Relaxed point defects in Co5Ga (C2/m)

Each is one defect in a periodic cell, named by the atoms that it adds and removes. Nearby atoms may have rearranged, and its site needn't be the most stable one. Unless it was free, the lattice is the bulk crystal's, which may come from another functional.

One interstitial C atom (CCo60Ga12, net moment 99.9 μB), relaxed in r2SCAN with the lattice free:
73
Lattice="-4.8017 0 -9.5391 10.3736 5.3579 4.7386 20.7472 0 9.4773" pbc="T T T"
Co 0.792 1.783 -6.359
Co 3.199 1.755 -5.555
Co -0.781 0.002 -5.542
Co 3.866 3.57 -4.018
Co 2.374 1.764 -3.227
Co 6.416 3.57 -3.167
Ga 4.792 1.789 -2.419
Ga 8.757 3.57 -2.434
Co 3.201 0.017 -1.587
Co 7.184 1.768 -1.588
Co 11.154 3.57 -1.62
Co 13.573 0.027 -0.817
Co 9.592 1.78 -0.803
Co 5.622 3.57 -0.774
Co 13.578 3.57 -0.821
Co 11.954 1.787 -0.052
Co 11.954 5.352 -0.052
Co 3.994 1.787 -0.022
Co 7.974 3.57 -0.037
Co 2.375 0.027 0.742
Co 6.355 1.78 0.728
Co 14.321 1.792 0.693
Co 10.326 3.57 0.699
Co 14.321 5.348 0.693
Co 12.747 0.017 1.512
Co 8.764 1.768 1.513
Co 16.742 1.8 1.504
Co 12.747 3.57 1.504
Co 16.742 5.339 1.504
Ga 11.156 1.789 2.344
Ga 19.144 1.794 2.312
Ga 15.138 3.57 2.331
Ga 19.144 5.346 2.312
Ga 11.156 5.35 2.344
Ga 7.191 3.57 2.359
Co 9.531 3.57 3.092
Co 17.544 3.57 3.143
Co 21.539 5.356 3.118
Co 17.557 0.013 3.151
Co 13.574 1.764 3.152
Co 12.082 3.57 3.943
Co 19.97 3.57 3.933
Co 15.98 1.784 3.957
Co 15.98 5.356 3.957
Co 10.375 1.707 4.732
Co 18.347 1.795 4.701
C 10.375 3.57 4.732
Co 14.369 3.57 4.721
Co 22.326 3.57 4.681
Co 18.347 5.345 4.701
Co 20.714 1.784 5.445
Co 20.714 5.356 5.445
Co 16.729 0.002 5.467
Co 12.749 1.755 5.481
Co 16.725 3.57 5.47
Co 19.137 0.013 6.252
Co 15.156 1.783 6.284
Co 19.15 3.57 6.259
Co 15.156 5.356 6.284
Ga 17.551 1.794 7.091
Ga 21.556 3.57 7.071
Ga 17.551 5.346 7.091
Ga 25.539 5.35 7.058
Co 19.953 1.8 7.898
Co 23.948 3.57 7.898
Co 19.953 5.339 7.898
Co 22.374 1.792 8.709
Co 22.374 5.348 8.709
Co 20.748 0.074 9.471
Co 20.748 3.57 9.471
Co 24.741 5.352 9.455
Co 23.117 3.57 10.223
Co 25.541 3.57 11.023
